Relaxed structures from a DFT study of Cl substituting for Ni at the Σ3 (111)[1-10] symmetric tilt grain boundary in CsCl-type NiAl

They can include metastable forms and reference structures, such as a clean host or a free molecule. Learned potentials proposed many of the starting structures, and made any amorphous part.

A periodic cell (Al64ClNi63), relaxed in r2SCAN with the first 20 atoms held:
128
Lattice="8.0999 0 0 4.05 7.0148 0 0 0 27.1272" pbc="T T T"
Al 1.012 0.585 0
Al 5.062 0.585 0
Al 3.037 4.092 0
Al 7.087 4.092 0
Ni 5.062 2.923 1.181
Ni 9.112 2.923 1.181
Ni 7.087 6.43 1.181
Ni 11.137 6.43 1.181
Al 3.037 1.754 1.759
Al 7.087 1.754 1.759
Al 5.062 5.261 1.759
Al 9.112 5.261 1.759
Al 3.037 1.754 25.368
Al 7.087 1.754 25.368
Al 5.062 5.261 25.368
Al 9.112 5.261 25.368
Ni 5.062 2.923 25.946
Ni 9.112 2.923 25.946
Ni 7.087 6.43 25.946
Ni 11.137 6.43 25.946
Ni 1.01 0.584 2.573
Ni 5.059 0.584 2.569
Ni 3.035 4.089 2.569
Ni 7.084 4.09 2.572
Al 5.056 2.92 3.513
Al 9.104 2.921 3.509
Al 7.081 6.425 3.509
Al 11.13 6.427 3.506
Ni 3.025 1.748 4.263
Ni 7.079 1.75 4.271
Ni 5.054 5.257 4.271
Ni 9.103 5.257 4.261
Al 1.001 0.579 5.082
Al 5.05 0.582 5.085
Al 3.028 4.084 5.085
Al 7.074 4.085 5.092
Ni 9.098 2.909 5.94
Ni 7.067 6.427 5.94
Ni 11.127 6.426 5.931
Ni 5.051 2.918 5.958
Al 3.024 1.747 6.746
Al 9.095 5.252 6.712
Al 7.069 1.747 6.754
Al 5.046 5.25 6.754
Ni 0.998 0.577 7.53
Ni 5.04 0.567 7.544
Ni 3.009 4.083 7.544
Ni 7.08 4.089 7.563
Al 5.045 2.914 8.416
Al 9.089 2.9 8.4
Al 7.055 6.424 8.4
Al 11.119 6.421 8.368
Ni 2.997 1.732 9.232
Ni 9.069 5.237 9.157
Ni 7.097 1.72 9.256
Ni 5.036 5.289 9.258
Al 1.001 0.579 10.015
Al 5.026 0.575 9.975
Al 3.01 4.068 9.975
Al 7.059 4.077 9.994
Ni 11.043 6.377 10.784
Ni 5.013 2.896 10.924
Ni 9.089 2.931 10.917
Ni 7.082 6.409 10.918
Al 9.086 5.247 11.609
Al 3.019 1.745 11.713
Al 7.003 1.785 11.68
Al 5.046 5.176 11.682
Ni 5.02 0.572 12.341
Ni 3.004 4.064 12.341
Ni 7.089 4.094 12.37
Cl 0.511 0.298 12.924
Al 5.095 2.942 13.561
Al 9.159 3.242 13.625
Al 10.707 6.182 13.583
Al 7.386 6.312 13.626
Ni 5.149 0.618 14.782
Ni 3.11 4.15 14.782
Ni 7.124 4.113 14.775
Ni 1.184 0.682 14.869
Al 3.144 1.815 15.367
Al 7.141 1.79 15.436
Al 5.121 5.289 15.436
Al 9.141 5.277 15.56
Ni 9.182 2.928 16.177
Ni 5.117 2.954 16.176
Ni 7.127 6.488 16.178
Ni 11.196 6.464 16.189
Al 5.107 0.61 17.137
Al 3.081 4.118 17.137
Al 7.13 4.117 17.134
Al 1.051 0.607 17.171
Ni 3.084 1.781 17.908
Ni 7.122 1.776 17.927
Ni 5.099 5.281 17.927
Ni 9.149 5.283 17.974
Al 5.1 2.945 18.715
Al 9.15 2.939 18.717
Al 7.12 6.455 18.718
Al 11.174 6.452 18.722
Ni 1.042 0.602 19.598
Ni 5.091 0.606 19.581
Ni 3.07 4.107 19.581
Ni 7.121 4.112 19.573
Al 3.067 1.771 20.382
Al 7.115 1.773 20.39
Al 5.093 5.276 20.39
Al 9.141 5.278 20.405
Ni 5.087 2.938 21.175
Ni 9.141 2.935 21.181
Ni 7.112 6.45 21.181
Ni 11.166 6.447 21.182
Al 1.033 0.597 22.049
Al 5.084 0.598 22.043
Al 3.06 4.104 22.043
Al 7.108 4.104 22.039
Ni 3.055 1.764 22.86
Ni 7.104 1.766 22.863
Ni 5.081 5.27 22.863
Ni 9.131 5.272 22.863
Al 5.074 2.93 23.616
Al 9.126 2.931 23.618
Al 7.1 6.438 23.618
Al 11.15 6.438 23.618
Ni 1.016 0.587 24.56
Ni 5.066 0.587 24.558
Ni 3.041 4.094 24.558
Ni 7.09 4.094 24.554

A periodic cell (Al64ClNi63), relaxed in r2SCAN with the first 20 atoms held:
128
Lattice="8.0999 0 0 4.05 7.0148 0 0 0 27.1272" pbc="T T T"
Al 1.012 0.585 0
Al 5.062 0.585 0
Al 3.037 4.092 0
Al 7.087 4.092 0
Ni 5.062 2.923 1.181
Ni 9.112 2.923 1.181
Ni 7.087 6.43 1.181
Ni 11.137 6.43 1.181
Al 3.037 1.754 1.759
Al 7.087 1.754 1.759
Al 5.062 5.261 1.759
Al 9.112 5.261 1.759
Al 3.037 1.754 25.368
Al 7.087 1.754 25.368
Al 5.062 5.261 25.368
Al 9.112 5.261 25.368
Ni 5.062 2.923 25.946
Ni 9.112 2.923 25.946
Ni 7.087 6.43 25.946
Ni 11.137 6.43 25.946
Ni 1.009 0.583 2.572
Ni 5.061 0.583 2.572
Ni 3.035 4.092 2.573
Ni 7.086 4.092 2.572
Al 5.059 2.921 3.515
Al 9.108 2.92 3.51
Al 7.082 6.428 3.51
Al 11.134 6.429 3.513
Ni 3.032 1.751 4.26
Ni 7.084 1.751 4.264
Ni 5.058 5.26 4.264
Ni 9.105 5.257 4.26
Al 1.005 0.58 5.091
Al 5.057 0.582 5.086
Al 3.032 4.089 5.086
Al 7.078 4.087 5.092
Ni 9.101 2.915 5.942
Ni 7.075 6.425 5.942
Ni 5.056 2.92 5.966
Ni 11.133 6.428 5.952
Al 3.026 1.747 6.721
Al 7.077 1.748 6.739
Al 5.051 5.256 6.739
Al 9.099 5.254 6.732
Ni 5.047 0.587 7.542
Ni 3.031 4.079 7.542
Ni 1.002 0.579 7.586
Ni 7.06 4.077 7.559
Al 9.093 2.92 8.399
Al 7.075 6.415 8.399
Al 11.119 6.42 8.4
Al 5.048 2.915 8.453
Ni 2.993 1.728 9.165
Ni 7.102 1.728 9.21
Ni 9.08 5.243 9.17
Ni 5.046 5.287 9.21
Al 5.061 0.538 9.963
Al 1 0.578 10.007
Al 2.996 4.115 9.964
Al 7.075 4.085 10.009
Ni 9.11 2.959 10.948
Ni 7.118 6.41 10.948
Ni 11.155 6.441 10.945
Al 2.874 1.66 11.634
Al 7.208 1.718 11.739
Al 9.142 5.279 11.706
Al 5.091 5.383 11.739
Cl 4.872 2.813 11.855
Ni 5.097 0.494 12.376
Ni 1.019 0.589 12.428
Ni 2.976 4.167 12.376
Ni 7.212 4.164 12.408
Al 9.165 2.939 13.594
Al 11.169 6.449 13.591
Al 7.127 6.468 13.594
Al 5.165 2.982 14.046
Ni 1.065 0.616 14.78
Ni 5.12 0.632 14.787
Ni 3.107 4.119 14.787
Ni 7.137 4.121 14.778
Al 3.077 1.777 15.382
Al 7.161 1.768 15.402
Al 5.111 5.318 15.402
Al 9.163 5.29 15.36
Ni 9.162 2.959 16.176
Ni 7.143 6.455 16.176
Ni 11.173 6.451 16.18
Ni 5.108 2.949 16.36
Al 1.053 0.609 17.126
Al 5.1 0.594 17.141
Al 3.064 4.12 17.141
Al 7.14 4.122 17.138
Ni 3.077 1.777 17.902
Ni 7.118 1.776 17.909
Ni 5.097 5.277 17.909
Ni 9.149 5.282 17.897
Al 9.145 2.941 18.712
Al 7.119 6.45 18.712
Al 11.171 6.45 18.713
Al 5.093 2.941 18.773
Ni 1.04 0.601 19.564
Ni 5.089 0.592 19.585
Ni 3.057 4.112 19.585
Ni 7.121 4.112 19.583
Al 3.061 1.768 20.381
Al 7.115 1.768 20.383
Al 5.088 5.278 20.383
Al 9.138 5.276 20.38
Ni 5.086 2.937 21.199
Ni 9.137 2.939 21.176
Ni 7.113 6.444 21.176
Ni 11.16 6.444 21.177
Al 1.032 0.596 22.033
Al 5.081 0.594 22.042
Al 3.055 4.104 22.042
Al 7.108 4.104 22.042
Ni 3.053 1.763 22.856
Ni 7.104 1.763 22.856
Ni 5.078 5.272 22.856
Ni 9.128 5.27 22.861
Al 5.074 2.93 23.622
Al 9.123 2.929 23.615
Al 7.098 6.437 23.615
Al 11.15 6.438 23.615
Ni 1.015 0.587 24.553
Ni 5.065 0.585 24.559
Ni 3.039 4.095 24.558
Ni 7.092 4.095 24.558

A slab (Al64ClNi63), relaxed in r2SCAN with the first 20 atoms held:
128
Lattice="8.0999 0 0 4.05 7.0148 0 0 0 38.69" pbc="T T F"
Al 3.035 1.76 18.097
Al 7.085 1.76 18.097
Al 5.06 5.267 18.097
Al 9.11 5.267 18.097
Ni 5.06 2.929 18.69
Ni 9.11 2.929 18.69
Ni 7.085 6.436 18.69
Ni 11.135 6.436 18.69
Al 1.01 0.59 19.867
Al 5.06 0.59 19.867
Al 3.035 4.098 19.867
Al 7.085 4.098 19.867
Ni 5.06 2.929 21.057
Ni 9.11 2.929 21.057
Ni 7.085 6.436 21.057
Ni 11.135 6.436 21.057
Al 3.035 1.76 21.625
Al 7.085 1.76 21.625
Al 5.06 5.267 21.625
Al 9.11 5.267 21.625
Cl 11.136 6.426 4.264
Al 11.136 6.435 6.386
Al 5.037 2.909 6.542
Al 9.134 2.909 6.542
Al 7.085 6.46 6.542
Ni 1.024 0.591 7.424
Ni 5.046 0.591 7.424
Ni 3.035 4.073 7.425
Ni 7.085 4.09 7.355
Al 7.085 1.758 8.008
Al 5.065 5.257 8.006
Al 9.106 5.258 8.006
Al 3.035 1.752 8.056
Ni 11.135 6.429 8.862
Ni 5.062 2.923 8.989
Ni 9.108 2.923 8.989
Ni 7.085 6.426 8.989
Al 1.004 0.582 9.798
Al 5.067 0.582 9.798
Al 3.035 4.1 9.798
Al 7.085 4.092 9.774
Ni 3.035 1.755 10.598
Ni 7.085 1.759 10.571
Ni 5.064 5.261 10.569
Ni 9.107 5.261 10.569
Al 5.062 2.926 11.436
Al 9.108 2.926 11.436
Al 7.085 6.429 11.435
Al 11.135 6.431 11.402
Ni 1.006 0.586 12.265
Ni 5.065 0.586 12.265
Ni 3.035 4.101 12.265
Ni 7.085 4.096 12.277
Al 3.035 1.757 13.087
Al 7.085 1.754 13.079
Al 5.058 5.265 13.078
Al 9.112 5.265 13.078
Ni 5.063 2.926 13.891
Ni 9.107 2.926 13.891
Ni 7.085 6.429 13.89
Ni 11.135 6.432 13.883
Al 1.01 0.588 14.747
Al 5.06 0.588 14.747
Al 3.035 4.095 14.747
Al 7.085 4.095 14.752
Ni 3.035 1.757 15.571
Ni 7.085 1.757 15.567
Ni 5.06 5.264 15.567
Ni 9.11 5.264 15.567
Al 5.06 2.927 16.342
Al 9.11 2.927 16.343
Al 7.085 6.434 16.342
Al 11.135 6.434 16.34
Ni 1.009 0.59 17.28
Ni 5.061 0.59 17.28
Ni 3.035 4.098 17.28
Ni 7.085 4.098 17.285
Ni 1.01 0.59 22.462
Ni 5.06 0.591 22.46
Ni 3.036 4.097 22.461
Ni 7.084 4.097 22.46
Al 5.06 2.927 23.401
Al 9.11 2.927 23.395
Al 7.085 6.435 23.395
Al 11.135 6.434 23.395
Ni 3.031 1.755 24.16
Ni 7.089 1.755 24.16
Ni 5.06 5.269 24.158
Ni 9.11 5.264 24.154
Al 1.01 0.588 25
Al 5.06 0.592 24.988
Al 3.038 4.094 24.988
Al 7.082 4.094 24.988
Ni 9.11 2.923 25.836
Ni 7.082 6.436 25.836
Ni 11.138 6.436 25.836
Ni 5.06 2.927 25.86
Al 9.11 5.264 26.638
Al 3.033 1.755 26.66
Al 7.086 1.755 26.66
Al 5.06 5.266 26.66
Ni 1.01 0.587 27.496
Ni 5.06 0.581 27.46
Ni 3.03 4.097 27.46
Ni 7.089 4.097 27.46
Al 5.059 2.926 28.337
Al 9.11 2.918 28.319
Al 7.078 6.437 28.319
Al 11.141 6.437 28.319
Ni 9.11 5.263 29.103
Ni 3.009 1.741 29.158
Ni 7.11 1.741 29.158
Ni 5.06 5.293 29.158
Al 5.06 0.586 29.896
Al 3.033 4.095 29.896
Al 7.086 4.095 29.897
Al 1.01 0.587 30.057
Ni 5.059 2.924 30.839
Ni 9.109 2.94 30.81
Ni 7.098 6.424 30.81
Ni 11.121 6.424 30.81
Al 3.006 1.74 31.66
Al 7.112 1.739 31.66
Al 5.059 5.296 31.66
Al 9.109 5.263 31.675
Ni 5.059 0.602 32.154
Ni 3.048 4.086 32.155
Ni 7.071 4.086 32.155

A slab (Al64ClNi63), relaxed in r2SCAN with the first 20 atoms held:
128
Lattice="8.0999 0 0 4.05 7.0148 0 0 0 38.69" pbc="T T F"
Al 3.035 1.76 18.097
Al 7.085 1.76 18.097
Al 5.06 5.267 18.097
Al 9.11 5.267 18.097
Ni 5.06 2.929 18.69
Ni 9.11 2.929 18.69
Ni 7.085 6.436 18.69
Ni 11.135 6.436 18.69
Al 1.01 0.59 19.867
Al 5.06 0.59 19.867
Al 3.035 4.098 19.867
Al 7.085 4.098 19.867
Ni 5.06 2.929 21.057
Ni 9.11 2.929 21.057
Ni 7.085 6.436 21.057
Ni 11.135 6.436 21.057
Al 3.035 1.76 21.625
Al 7.085 1.76 21.625
Al 5.06 5.267 21.625
Al 9.11 5.267 21.625
Al 5.061 2.925 6.523
Al 9.111 2.925 6.524
Al 7.086 6.432 6.524
Al 11.136 6.432 6.523
Ni 1.011 0.583 7.367
Ni 5.061 0.583 7.367
Ni 3.036 4.09 7.367
Ni 7.086 4.09 7.367
Al 3.036 1.753 8.04
Al 7.086 1.753 8.041
Al 5.061 5.26 8.04
Al 9.111 5.26 8.04
Ni 5.061 2.922 8.956
Ni 9.111 2.922 8.956
Ni 7.086 6.429 8.956
Ni 11.136 6.429 8.956
Al 1.011 0.585 9.782
Al 5.061 0.585 9.782
Al 3.036 4.092 9.782
Al 7.086 4.092 9.782
Ni 3.036 1.755 10.591
Ni 7.086 1.755 10.591
Ni 5.061 5.262 10.591
Ni 9.111 5.262 10.591
Al 5.061 2.924 11.423
Al 9.111 2.924 11.423
Al 7.086 6.431 11.423
Al 11.136 6.431 11.423
Ni 1.011 0.589 12.27
Ni 5.061 0.589 12.27
Ni 3.036 4.096 12.27
Ni 7.086 4.096 12.27
Al 3.036 1.757 13.083
Al 7.086 1.757 13.083
Al 5.061 5.264 13.083
Al 9.111 5.264 13.083
Ni 5.061 2.925 13.886
Ni 9.11 2.925 13.886
Ni 7.085 6.432 13.886
Ni 11.136 6.432 13.886
Al 1.01 0.588 14.75
Al 5.06 0.588 14.75
Al 3.035 4.095 14.75
Al 7.085 4.095 14.75
Ni 3.035 1.757 15.569
Ni 7.085 1.757 15.568
Ni 5.06 5.264 15.569
Ni 9.11 5.264 15.569
Al 5.06 2.927 16.342
Al 9.11 2.927 16.342
Al 7.085 6.434 16.342
Al 11.135 6.434 16.342
Ni 1.01 0.59 17.282
Ni 5.06 0.59 17.283
Ni 3.035 4.098 17.282
Ni 7.085 4.098 17.282
Ni 1.011 0.591 22.463
Ni 5.059 0.59 22.46
Ni 3.035 4.097 22.46
Ni 7.085 4.097 22.464
Al 5.06 2.927 23.401
Al 9.111 2.927 23.399
Al 7.086 6.435 23.394
Al 11.136 6.436 23.393
Ni 9.112 5.267 24.15
Ni 3.034 1.752 24.159
Ni 7.09 1.756 24.159
Ni 5.061 5.27 24.156
Al 1.009 0.591 25.002
Al 5.063 0.593 24.993
Al 3.037 4.093 24.986
Al 7.084 4.094 24.989
Ni 9.107 2.923 25.849
Ni 7.084 6.44 25.831
Ni 11.138 6.439 25.83
Ni 5.061 2.926 25.86
Al 5.061 5.268 26.645
Al 9.111 5.267 26.632
Al 3.034 1.755 26.655
Al 7.086 1.756 26.669
Ni 1.012 0.589 27.505
Ni 5.058 0.584 27.477
Ni 3.027 4.091 27.457
Ni 7.09 4.105 27.461
Al 5.069 2.921 28.33
Al 9.103 2.915 28.323
Al 7.089 6.442 28.32
Al 11.142 6.439 28.296
Ni 3.014 1.744 29.145
Ni 5.075 5.295 29.111
Ni 9.121 5.262 29.093
Ni 7.108 1.728 29.204
Al 5.066 0.588 29.945
Al 3.045 4.086 29.888
Al 7.085 4.105 29.893
Al 1.016 0.576 30.073
Ni 11.127 6.401 30.728
Ni 5.076 2.918 30.805
Ni 9.1 2.926 30.806
Ni 7.13 6.449 30.818
Al 3.006 1.744 31.649
Al 5.06 5.29 31.632
Al 7.115 1.748 31.724
Al 9.138 5.244 31.653
Ni 3.066 4.074 32.143
Ni 7.089 4.138 32.136
Ni 4.993 0.544 32.272
Cl 6.51 1.143 33.846
